Relaxed surfaces of BaMo2TeO9 (P21)

Miller indices refer to the conventional cell with roughly a = 5.5 Å, b = 7.5 Å, c = 8.8 Å, beta = 90.9°. A slab's termination, or an adsorbate's site, needn't be the most stable one. Unless it was free, the lattice is the bulk crystal's, which may come from another functional.

A (102) slab (8 Ba, 16 Mo, 72 O and 8 Te atoms), relaxed in r2SCAN+rVV10 with the first 42 atoms held:
104
Lattice="7.4399 0 0 0 14.1518 0 0 0 29.6199" pbc="T T F"
O 3.066 4.059 12.483
O 0.376 4.418 12.464
Mo 3.937 5.871 12.487
O 1.418 11.32 12.581
O 6.516 9.949 12.702
Ba 3.734 9.666 12.786
Mo 5.253 13.195 12.888
Te 1.98 0.285 12.989
Te 5.7 2.22 13.216
Mo 1.533 3.461 13.317
Ba 0.015 6.99 13.418
O 2.796 6.707 13.503
O 5.138 5.337 13.624
Mo 0.217 10.785 13.718
O 4.096 12.239 13.74
O 6.786 12.598 13.721
O 7.332 2.361 14.118
O 5.108 0.681 14.211
O 2.582 1.752 14.166
O 1.112 9.372 14.47
O 5.362 8.137 14.731
O 1.642 4.219 14.889
O 4.832 2.984 15.15
O 1.388 11.675 15.408
O 3.612 9.996 15.502
O 6.302 10.604 15.453
O 0.376 0.118 15.88
Mo 3.937 1.571 15.902
O 3.066 13.91 15.899
O 1.418 7.02 15.996
O 6.516 5.649 16.117
Ba 3.734 5.366 16.202
Mo 5.253 8.895 16.303
Te 1.98 10.137 16.404
Te 5.7 12.072 16.631
Mo 1.533 13.313 16.732
Ba 0.015 2.691 16.834
O 2.796 2.407 16.918
O 5.138 1.037 17.039
Mo 0.217 6.485 17.133
O 6.786 8.298 17.137
O 4.096 7.939 17.156
O 4.755 10.67 7.632
O 5.164 2.149 7.99
O 1.491 6.212 8.488
O 3.691 4.525 8.641
O 6.305 4.827 8.731
O 2.926 8.499 8.697
O 0.214 8.838 8.827
Mo 3.817 10.12 8.949
O 1.495 1.276 9.089
Mo 5.232 3.228 9.31
O 6.59 13.995 9.328
O 2.67 11.409 9.381
Te 2.067 4.73 9.534
Ba 3.798 14.115 9.501
Mo 1.341 7.821 9.625
Te 5.642 6.319 9.753
Mo 0.237 0.88 10.217
O 6.787 2.574 10.203
Ba 0.008 11.266 10.201
O 4.935 9.896 10.276
O 4.073 2.49 10.384
O 7.321 6.758 10.558
O 2.582 6.089 10.754
O 5.103 4.941 10.914
O 1.684 8.676 11.124
O 1.149 13.656 11.107
O 5.322 12.437 11.31
O 4.807 7.298 11.735
O 6.282 0.725 12.044
O 1.383 1.82 11.985
O 3.628 0.156 12.103
O 7.348 12.2 17.517
O 5.103 10.537 17.635
O 2.562 11.631 17.576
O 1.087 5.058 17.885
O 1.602 14.072 18.31
O 5.404 3.681 18.496
O 4.869 12.852 18.513
O 1.383 7.416 18.706
O 6.302 6.267 18.865
O 3.601 5.598 19.062
O 0.353 9.867 19.236
O 1.215 2.461 19.344
Ba 3.728 1.091 19.419
O 3.067 9.782 19.417
Mo 3.957 11.476 19.403
Te 1.922 6.038 19.867
Mo 5.061 4.535 19.995
Te 5.787 7.626 20.086
Ba 0.078 12.394 20.119
O 6.39 0.948 20.239
Mo 1.512 9.128 20.31
O 2.87 12.514 20.292
O 5.215 11.08 20.53
Mo 0.097 2.236 20.671
O 3.934 3.518 20.792
O 6.646 3.857 20.923
O 2.585 7.53 20.889
O 7.411 7.832 20.979
O 5.211 6.145 21.132
O 1.444 10.208 21.63
O 1.035 1.687 21.988

A (102) slab (8 Ba, 16 Mo, 72 O and 8 Te atoms), relaxed in r2SCAN+rVV10 with the first 42 atoms held:
104
Lattice="7.4399 0 0 0 14.1518 0 0 0 29.303" pbc="T T F"
O 3.066 4.059 12.325
O 0.376 4.418 12.306
Mo 3.937 5.871 12.329
O 1.418 11.32 12.422
O 6.516 9.949 12.543
Ba 3.734 9.666 12.628
Mo 5.253 13.195 12.729
Te 1.98 0.285 12.83
Te 5.7 2.22 13.057
Mo 1.533 3.461 13.158
O 2.796 6.707 13.344
Ba 0.015 6.99 13.26
O 5.138 5.337 13.465
Mo 0.217 10.785 13.559
O 4.096 12.239 13.582
O 6.786 12.598 13.563
O 2.582 1.752 14.008
O 7.332 2.361 13.959
O 5.108 0.681 14.053
O 1.112 9.372 14.311
O 5.362 8.137 14.572
O 1.642 4.219 14.731
O 4.832 2.984 14.992
O 3.612 9.996 15.344
O 6.302 10.604 15.295
O 1.388 11.675 15.25
O 0.376 0.118 15.721
Mo 3.937 1.571 15.744
O 3.066 13.91 15.74
O 1.418 7.02 15.838
Ba 3.734 5.366 16.043
O 6.516 5.649 15.959
Mo 5.253 8.895 16.145
Te 1.98 10.137 16.246
Te 5.7 12.072 16.473
Mo 1.533 13.313 16.574
Ba 0.015 2.691 16.675
O 2.796 2.407 16.76
O 5.138 1.037 16.881
Mo 0.217 6.485 16.974
O 4.096 7.939 16.997
O 6.786 8.298 16.978
O 3.708 9.893 7.03
O 6.225 4.236 8.085
O 5.302 11.643 8.382
O 1.387 6.357 8.507
O 3.665 4.744 8.603
Mo 4.159 10.321 8.599
O 0.746 9.092 8.711
O 1.464 1.464 8.978
O 6.527 0.124 9.184
O 4.391 2.264 9.219
O 3.316 8.334 9.237
Ba 3.81 13.877 9.335
Mo 5.359 3.699 9.442
Te 2.012 4.82 9.399
O 2.834 11.175 9.438
Te 5.489 7.368 9.736
Mo 1.592 7.966 9.686
O 5.557 9.306 9.667
Ba 0.096 11.364 9.961
Mo 0.229 1.047 10.106
O 6.786 2.751 10.318
O 7.181 7.162 10.487
O 5.099 5.015 10.754
O 2.485 6.077 10.776
O 1.15 13.745 10.92
O 5.33 12.378 11.18
O 1.622 8.655 11.317
O 4.769 7.439 11.555
O 3.633 0.178 11.935
O 6.294 0.72 11.922
O 1.406 1.858 11.859
O 5.126 10.499 17.444
O 2.574 11.636 17.381
O 7.353 12.178 17.368
O 1.049 4.917 17.748
O 5.342 3.702 17.986
O 1.61 14.13 18.123
O 4.87 12.763 18.383
O 6.205 6.279 18.527
O 1.379 7.342 18.549
O 3.461 5.195 18.816
O 3.066 9.606 18.985
Mo 3.949 11.31 19.197
Ba 3.816 0.992 19.342
O 1.837 3.051 19.636
Mo 5.312 4.391 19.617
Te 1.769 4.988 19.567
O 6.554 1.182 19.865
Te 5.732 7.536 19.904
Mo 1.639 8.658 19.861
Ba 0.09 12.631 19.968
O 7.036 4.023 20.066
O 0.671 10.093 20.084
O 2.807 12.232 20.119
O 5.184 10.893 20.325
O 4.466 3.265 20.592
Mo 0.439 2.036 20.704
O 7.385 7.613 20.7
O 5.107 5.999 20.796
O 1.582 0.714 20.921
O 2.506 8.121 21.219
O 7.428 2.464 22.273

A (001) slab (4 Ba, 8 Mo, 36 O and 4 Te atoms), relaxed in r2SCAN+rVV10:
52
Lattice="5.4912 0 0 0 7.4399 0 0 0 32.3771" pbc="T T F"
O 3.342 0.602 7.689
O 0.84 4.976 7.873
O 0.191 2.446 8.417
Te 4.678 5.664 8.479
O 2.953 3.141 8.615
Mo 4.183 1.586 8.822
O 5.349 7.292 9.139
Mo 1.537 3.93 9.456
O 5.115 4.714 10.055
O 2.394 5.31 10.115
O 3.761 1.444 10.545
O 1.311 2.933 10.887
Ba 1.396 0.137 11.288
Ba 4.185 3.664 12.318
O 3.823 6.491 12.521
O 1.077 5.402 12.942
O 2.775 1.43 13.307
O 5.465 1.085 13.482
Mo 3.899 0.197 13.825
Mo 1.488 5.252 14.63
O 0.142 3.602 14.676
O 2.781 4.114 14.667
O 2.453 6.788 14.96
O 5.087 6.308 15.051
Te 0.601 1.98 15.492
O 4.273 1.379 15.69
O 1.02 5.099 16.687
Te 4.692 5.7 16.885
O 0.206 2.588 17.326
O 2.84 3.068 17.417
O 2.512 0.394 17.71
Mo 3.805 1.532 17.747
O 5.151 7.322 17.701
Mo 1.394 3.917 18.552
O 5.319 4.805 18.895
O 2.518 5.15 19.07
O 4.216 1.682 19.435
O 1.471 2.771 19.856
Ba 1.108 7.384 20.059
Ba 3.897 3.857 21.09
O 3.982 6.653 21.49
O 1.532 5.164 21.832
O 0.178 0.994 22.322
O 2.899 1.59 22.262
Mo 3.756 0.21 22.921
O 5.436 3.572 23.238
Mo 1.11 5.306 23.555
O 2.34 6.861 23.762
Te 0.615 1.944 23.898
O 5.102 6.166 23.961
O 4.453 1.256 24.504
O 1.952 4.322 24.688

A (101) slab (6 Ba, 12 Mo, 54 O and 6 Te atoms), relaxed in r2SCAN+rVV10 with the first 38 atoms held:
78
Lattice="7.4399 0 0 0 10.4272 0 0 0 31.3895" pbc="T T F"
O 6.302 0.774 12.535
O 5.138 5.625 12.532
O 5.362 8.634 12.661
O 3.612 0.215 12.781
Mo 1.533 3.753 12.856
Te 5.7 2.547 13.167
Te 1.98 0.644 13.587
Mo 5.253 9.865 13.898
O 7.332 2.975 13.973
O 1.642 4.984 14.093
O 2.582 2.416 14.219
O 1.418 7.993 14.222
O 5.108 1.419 14.612
O 4.832 3.902 14.745
O 6.516 6.737 14.785
O 6.786 9.574 14.881
Ba 3.734 6.497 14.958
O 4.096 9.241 15.017
Mo 0.217 7.86 15.471
Mo 3.937 2.814 15.918
O 0.376 1.433 16.373
Ba 0.015 4.176 16.431
O 3.066 1.1 16.508
O 2.796 3.936 16.604
O 1.112 6.771 16.645
O 1.388 9.255 16.777
O 5.138 2.681 17.167
O 6.302 8.258 17.171
O 5.362 5.69 17.296
O 3.612 7.699 17.416
Mo 1.533 0.809 17.491
Te 5.7 10.03 17.803
Te 1.98 8.127 18.222
Mo 5.253 6.921 18.533
O 7.332 0.031 18.609
O 1.642 2.04 18.729
O 1.418 5.049 18.858
O 2.582 9.899 18.854
O 6.731 1.027 7.526
O 6.078 3.753 7.815
Mo 6.003 2.078 8.625
Te 5.613 5.55 8.553
O 4.454 1.395 8.986
O 7.183 5.862 9.392
O 1.559 0.21 9.591
O 4.554 4.49 9.793
O 4.715 6.949 10.081
O 6.966 2.007 10.197
O 6.558 9.586 10.216
Ba 3.866 9.538 10.415
Mo 0.32 0.29 10.782
Mo 3.982 5.69 11.248
O 2.636 6.721 11.712
O 3.042 4.044 11.844
O 0.334 4.36 11.786
Ba 7.395 7.078 11.785
O 1.407 1.744 12.124
O 1.15 9.68 12.06
O 4.87 0.993 19.33
O 5.127 8.929 19.265
O 6.762 6.63 19.545
Ba 3.675 3.595 19.604
O 4.054 6.314 19.603
O 6.356 3.953 19.678
Mo 0.262 4.984 20.142
Mo 4.04 10.384 20.607
Ba 0.146 1.136 20.974
O 2.838 1.088 21.173
O 3.246 8.667 21.193
O 0.995 3.725 21.308
O 0.834 6.184 21.597
O 5.279 0.037 21.798
O 3.463 4.811 21.997
O 0.734 9.279 22.403
Te 1.893 5.123 22.836
Mo 2.283 8.596 22.765
O 2.358 6.92 23.575
O 3.011 9.646 23.864

A (100) slab (4 Ba, 8 Mo, 36 O and 4 Te atoms), relaxed in r2SCAN+rVV10 with the first 20 atoms held:
52
Lattice="7.4399 0 0 0 8.8026 0 0 0 28.1402" pbc="T T F"
Mo 1.533 1.436 12.491
O 6.516 4.989 12.56
Mo 0.217 6.305 12.552
Ba 3.734 4.876 12.833
O 1.642 3.135 12.895
O 1.388 8.178 12.927
Te 5.7 0.575 13.391
O 6.302 7.538 13.787
O 7.332 1.363 13.85
O 4.832 2.558 14.018
O 1.112 5.998 14.122
O 3.612 7.192 14.29
O 2.582 1.018 14.353
Te 1.98 7.98 14.749
O 5.108 0.377 15.213
O 5.362 5.421 15.246
Ba 0.015 3.679 15.307
Mo 3.937 2.251 15.589
O 2.796 3.566 15.581
Mo 5.253 7.119 15.649
Te 5.577 0.822 7.847
O 5.954 7.713 8.182
O 7.21 1.5 8.251
O 4.712 2.695 8.545
O 4.75 0.496 9.609
O 5.88 5.473 9.551
Ba 0.096 3.572 9.869
Mo 5.513 7.111 9.944
Mo 4.051 2.33 10.199
O 2.71 3.441 10.186
O 4.001 6.937 10.744
O 0.349 1.352 11.243
O 6.743 7.544 11.215
O 5.231 3.004 11.267
O 1.357 5.749 11.379
O 3.084 1.183 11.525
O 6.804 7.372 16.615
O 5.077 2.807 16.761
O 3.023 1.011 16.925
O 1.511 5.551 16.874
O 4.069 7.203 16.897
O 0.281 1.618 17.396
Mo 0.331 6.225 17.941
O 6.43 5.115 17.955
Mo 1.793 1.444 18.196
Ba 3.816 4.984 18.272
O 1.03 8.059 18.532
O 2.16 3.083 18.59
O 0.992 5.861 19.595
O 3.49 7.056 19.889
O 2.234 0.843 19.958
Te 1.857 7.733 20.294

A (101) slab (6 Ba, 12 Mo, 54 O and 6 Te atoms), relaxed in r2SCAN+rVV10 with the first 40 atoms held:
78
Lattice="7.4399 0 0 0 10.4272 0 0 0 31.6062" pbc="T T F"
O 5.108 4.363 12.403
O 4.832 6.846 12.535
O 6.516 9.681 12.576
O 6.786 2.091 12.672
Ba 3.734 9.441 12.749
O 4.096 1.758 12.807
Mo 0.217 0.377 13.262
Mo 3.937 5.758 13.709
O 0.376 4.377 14.164
Ba 0.015 7.12 14.222
O 3.066 4.044 14.299
O 2.796 6.88 14.395
O 1.112 9.715 14.435
O 1.388 1.771 14.568
O 6.302 0.774 14.961
O 5.138 5.625 14.958
O 5.362 8.634 15.087
O 3.612 0.215 15.207
Mo 1.533 3.753 15.282
Te 5.7 2.547 15.593
Te 1.98 0.644 16.013
Mo 5.253 9.865 16.324
O 7.332 2.975 16.399
O 1.642 4.984 16.52
O 2.582 2.416 16.645
O 1.418 7.993 16.648
O 5.108 1.419 17.038
O 4.832 3.902 17.171
O 6.516 6.737 17.212
O 6.786 9.574 17.307
Ba 3.734 6.497 17.384
O 4.096 9.241 17.443
Mo 0.217 7.86 17.897
Mo 3.937 2.814 18.344
O 0.376 1.433 18.799
O 3.066 1.1 18.935
Ba 0.015 4.176 18.857
O 2.796 3.936 19.03
O 1.112 6.771 19.071
O 1.388 9.255 19.203
O 4.681 8.565 7.574
Mo 3.732 8.452 8.985
O 2.422 9.611 8.972
O 2.972 6.75 9.288
O 0.227 7.121 9.253
O 1.443 4.603 9.903
Ba 7.327 9.706 9.881
O 4.825 8.737 10.339
O 6.278 3.602 10.372
Mo 1.4 6.517 10.363
O 5.426 1 10.504
O 3.64 3.146 10.554
Te 5.688 5.332 10.896
Te 2.065 3.63 11.407
O 1.676 7.883 11.45
Mo 5.258 2.312 11.615
O 7.332 5.93 11.637
O 1.381 0.46 11.953
O 2.577 5.365 12.019
O 6.297 8.252 19.588
O 5.101 2.731 19.654
Mo 1.538 0.879 19.991
O 3.612 7.688 19.969
O 5.396 5.735 20.156
Te 5.785 9.987 20.199
Te 1.968 8.286 20.711
O 7.36 0.045 21.052
O 1.707 2.19 21.102
Mo 5.12 7.1 21.243
O 2.558 10.016 21.234
O 1.105 4.88 21.267
Ba 3.607 3.912 21.725
O 5.163 9.015 21.703
O 6.692 6.868 22.318
O 3.947 6.497 22.353
O 6.142 4.007 22.634
Mo 0.013 5.166 22.622
O 0.961 5.053 24.032

A (102) slab (12 Ba, 24 Mo, 108 O and 12 Te atoms), relaxed in r2SCAN+rVV10 with the first 52 atoms held:
156
Lattice="7.4399 0 0 0 14.1518 0 0 0 36.4506" pbc="T T F"
O 1.642 4.219 14.889
O 4.832 2.984 15.15
O 1.388 11.675 15.408
O 3.612 9.996 15.502
O 6.302 10.604 15.453
O 0.376 0.118 15.88
Mo 3.937 1.571 15.902
O 3.066 13.91 15.899
O 1.418 7.02 15.996
O 6.516 5.649 16.117
Ba 3.734 5.366 16.202
Mo 5.253 8.895 16.303
Te 1.98 10.137 16.404
Te 5.7 12.072 16.631
Mo 1.533 13.313 16.732
Ba 0.015 2.691 16.834
O 2.796 2.407 16.918
O 5.138 1.037 17.039
Mo 0.217 6.485 17.133
O 6.786 8.298 17.137
O 4.096 7.939 17.156
O 7.332 12.213 17.533
O 5.108 10.533 17.627
O 2.582 11.604 17.582
O 1.112 5.073 17.885
O 5.362 3.837 18.146
O 1.642 14.071 18.305
O 4.832 12.836 18.565
O 1.388 7.375 18.824
O 3.612 5.696 18.918
O 6.302 6.304 18.869
O 3.066 9.611 19.314
O 0.376 9.97 19.295
Mo 3.937 11.423 19.318
O 1.418 2.72 19.412
O 6.516 1.349 19.533
Ba 3.734 1.066 19.617
Mo 5.253 4.595 19.719
Te 1.98 5.837 19.819
Te 5.7 7.772 20.047
Mo 1.533 9.013 20.147
Ba 0.015 12.543 20.249
O 2.796 12.259 20.333
Mo 0.217 2.185 20.548
O 5.138 10.889 20.454
O 4.096 3.639 20.571
O 6.786 3.998 20.552
O 7.332 7.913 20.948
O 5.108 6.233 21.042
O 2.582 7.304 20.997
O 1.112 0.773 21.301
O 5.362 13.689 21.561
O 4.834 10.778 7.752
O 5.135 2.125 8.004
O 1.539 6.221 8.464
O 2.928 8.558 8.618
O 3.727 4.532 8.661
O 6.333 4.803 8.737
O 0.193 8.822 8.798
Mo 3.811 10.171 8.981
O 1.484 1.268 9.064
Mo 5.214 3.214 9.311
O 6.574 13.992 9.313
O 2.639 11.443 9.379
Ba 3.779 14.092 9.534
Te 2.112 4.785 9.57
Mo 1.381 7.856 9.571
Te 5.715 6.302 9.742
Mo 0.226 0.878 10.192
O 6.773 2.57 10.196
Ba 7.409 11.251 10.222
O 4.067 2.499 10.408
O 4.855 9.893 10.351
O 7.394 6.733 10.537
O 2.677 6.18 10.718
O 5.142 4.979 10.958
O 1.705 8.729 11.058
O 1.134 13.66 11.094
O 5.297 12.454 11.332
O 4.934 7.345 11.805
O 1.384 1.846 11.944
O 6.288 0.709 12.032
O 3.585 0.122 12.134
O 0.381 4.418 12.444
O 3.061 4.145 12.505
Mo 4.012 5.955 12.506
O 1.439 11.282 12.569
O 6.533 9.96 12.682
Ba 3.716 9.578 12.862
Mo 5.225 13.191 12.923
Te 1.911 0.308 12.971
Te 5.72 2.198 13.185
Mo 1.563 3.479 13.302
O 2.779 6.821 13.413
Ba 0.011 6.949 13.39
O 5.117 5.416 13.732
Mo 0.224 10.785 13.724
O 6.791 12.574 13.707
O 4.102 12.211 13.785
O 2.576 1.779 14.143
O 7.342 2.346 14.101
O 5.106 0.67 14.215
O 1.106 9.36 14.461
O 5.377 8.148 14.729
O 1.657 9.761 21.721
O 4.826 8.549 21.989
O 1.386 3.087 22.236
O 3.622 1.41 22.349
O 6.296 1.978 22.308
O 3.071 5.334 22.744
O 0.382 5.698 22.666
Mo 3.944 7.124 22.727
O 1.397 12.492 22.719
O 6.499 11.088 23.038
Mo 5.283 0.278 23.149
Ba 3.731 10.959 23.06
Te 2 1.559 23.266
Te 5.631 3.449 23.479
Mo 1.505 4.718 23.528
Ba 7.436 8.33 23.588
O 2.813 7.949 23.768
O 5.159 6.626 23.881
Mo 0.292 11.954 23.945
O 6.781 13.763 23.946
O 4.101 13.491 24.007
O 7.305 3.634 24.316
O 2.568 3.047 24.419
O 5.104 1.91 24.507
O 1.215 10.564 24.646
O 1.577 5.455 25.119
O 4.854 4.248 25.357
O 5.425 9.18 25.393
O 1.422 12.929 25.493
O 6.397 11.728 25.733
O 3.675 11.176 25.914
O 0.347 1.258 26.042
O 1.135 8.015 26.1
Ba 3.689 6.657 26.229
O 3.053 1.186 26.254
Mo 3.946 2.879 26.259
Te 1.995 11.607 26.709
Ba 0.059 3.817 26.917
Mo 5.101 10.053 26.88
Te 5.832 13.124 26.88
Mo 1.494 0.543 27.139
O 2.854 3.917 27.138
O 6.359 6.465 27.072
O 5.204 2.488 27.386
Mo 0.091 7.738 27.47
O 3.913 9.087 27.652
O 2.613 13.105 27.713
O 6.648 9.351 27.832
O 0.007 13.376 27.789
O 5.259 11.688 27.986
O 1.415 1.632 28.446
O 1.114 7.13 28.698

A (102) slab (12 Ba, 24 Mo, 108 O and 12 Te atoms), relaxed in r2SCAN+rVV10 with the first 52 atoms held:
156
Lattice="7.4399 0 0 0 14.1518 0 0 0 36.1337" pbc="T T F"
O 1.642 4.219 14.731
O 4.832 2.984 14.992
O 3.612 9.996 15.344
O 6.302 10.604 15.295
O 1.388 11.675 15.25
O 0.376 0.118 15.721
Mo 3.937 1.571 15.744
O 3.066 13.91 15.74
O 1.418 7.02 15.838
Ba 3.734 5.366 16.043
O 6.516 5.649 15.959
Mo 5.253 8.895 16.145
Te 1.98 10.137 16.246
Te 5.7 12.072 16.473
Mo 1.533 13.313 16.574
Ba 0.015 2.691 16.675
O 2.796 2.407 16.76
O 5.138 1.037 16.881
Mo 0.217 6.485 16.974
O 4.096 7.939 16.997
O 6.786 8.298 16.978
O 2.582 11.604 17.423
O 7.332 12.213 17.375
O 5.108 10.533 17.468
O 1.112 5.073 17.727
O 5.362 3.837 17.988
O 1.642 14.071 18.146
O 4.832 12.836 18.407
O 6.302 6.304 18.71
O 1.388 7.375 18.665
O 3.612 5.696 18.759
O 0.376 9.97 19.137
O 3.066 9.611 19.156
Mo 3.937 11.423 19.159
O 1.418 2.72 19.253
O 6.516 1.349 19.374
Ba 3.734 1.066 19.459
Mo 5.253 4.595 19.56
Te 1.98 5.837 19.661
Te 5.7 7.772 19.888
Mo 1.533 9.013 19.989
Ba 0.015 12.543 20.091
O 2.796 12.259 20.175
O 5.138 10.889 20.296
Mo 0.217 2.185 20.39
O 4.096 3.639 20.412
O 6.786 3.998 20.393
O 2.582 7.304 20.839
O 7.332 7.913 20.79
O 5.108 6.233 20.884
O 1.112 0.773 21.142
O 5.362 13.689 21.403
O 3.733 9.888 6.979
O 6.208 4.101 8.005
O 5.283 11.626 8.395
O 1.387 6.33 8.461
O 3.622 4.642 8.572
Mo 4.141 10.291 8.565
O 0.731 9.077 8.689
O 1.405 1.449 8.904
O 6.511 0.053 9.221
O 4.374 2.156 9.158
O 3.295 8.307 9.152
Mo 5.285 3.631 9.347
Ba 3.788 13.79 9.321
Te 1.961 4.792 9.376
O 2.798 11.141 9.381
Mo 1.588 7.944 9.643
O 5.532 9.291 9.648
Te 5.471 7.354 9.722
Ba 0.069 11.329 9.967
Mo 0.211 1.045 10.071
O 6.724 2.686 10.303
O 7.187 7.151 10.443
O 5.104 4.925 10.689
O 2.478 6.012 10.747
O 1.201 13.732 10.873
O 1.652 8.633 11.281
O 5.285 12.294 11.252
O 4.735 7.393 11.488
O 1.395 1.852 11.805
O 3.664 0.175 11.923
O 6.333 0.644 11.972
O 0.531 4.455 12.227
Mo 4.005 5.699 12.296
O 3.173 3.993 12.417
O 1.429 11.334 12.431
O 6.524 9.964 12.529
Te 1.959 0.253 12.731
Ba 3.7 9.673 12.682
Mo 5.246 13.164 12.773
Te 5.681 2.152 13.036
Mo 1.521 3.418 13.188
Ba 0.154 7.033 13.15
O 2.959 6.628 13.345
O 5.332 5.38 13.356
Mo 0.218 10.785 13.566
O 6.781 12.566 13.602
O 4.059 12.29 13.67
O 7.318 2.417 13.929
O 2.568 1.744 13.984
O 5.101 0.664 14.106
O 1.127 9.37 14.297
O 5.387 8.145 14.572
O 1.667 9.764 21.562
O 4.847 8.538 21.836
O 1.382 3.093 22.028
O 3.598 1.34 22.205
O 6.288 2.013 22.15
O 3.061 5.343 22.531
O 0.339 5.619 22.464
Mo 3.938 7.123 22.568
O 6.679 11.28 22.788
O 1.612 12.528 22.778
Mo 5.241 0.339 22.945
Ba 3.874 10.876 22.983
Te 1.961 1.604 23.098
Te 5.679 3.504 23.403
Mo 1.526 4.745 23.361
Ba 7.42 8.236 23.451
O 2.804 7.945 23.605
O 5.149 6.574 23.703
O 6.893 13.916 23.717
Mo 0.285 12.21 23.838
O 4.251 13.453 23.906
O 2.613 3.113 24.161
O 7.384 3.582 24.21
O 5.115 1.905 24.328
O 1.015 10.516 24.646
O 1.565 5.614 24.882
O 5.372 9.276 24.853
O 4.921 4.177 25.261
O 6.198 11.897 25.387
O 1.384 12.983 25.445
O 3.467 10.757 25.691
O 3.004 1.071 25.831
Mo 3.931 2.712 26.063
Ba 3.789 6.58 26.167
Te 1.751 10.555 26.412
O 1.812 8.617 26.486
Mo 5.307 9.965 26.49
Mo 1.565 0.126 26.787
Ba 0.068 4.118 26.813
O 6.518 6.768 26.753
Te 5.681 13.116 26.758
O 2.791 3.704 26.913
O 0.654 1.601 26.976
O 7.015 9.602 26.982
O 5.125 2.307 27.23
O 4.451 8.832 27.445
Mo 0.421 7.618 27.568
O 7.342 13.266 27.562
O 1.563 6.283 27.738
O 5.107 11.579 27.673
O 2.488 13.807 28.129
O 0.013 8.021 29.155
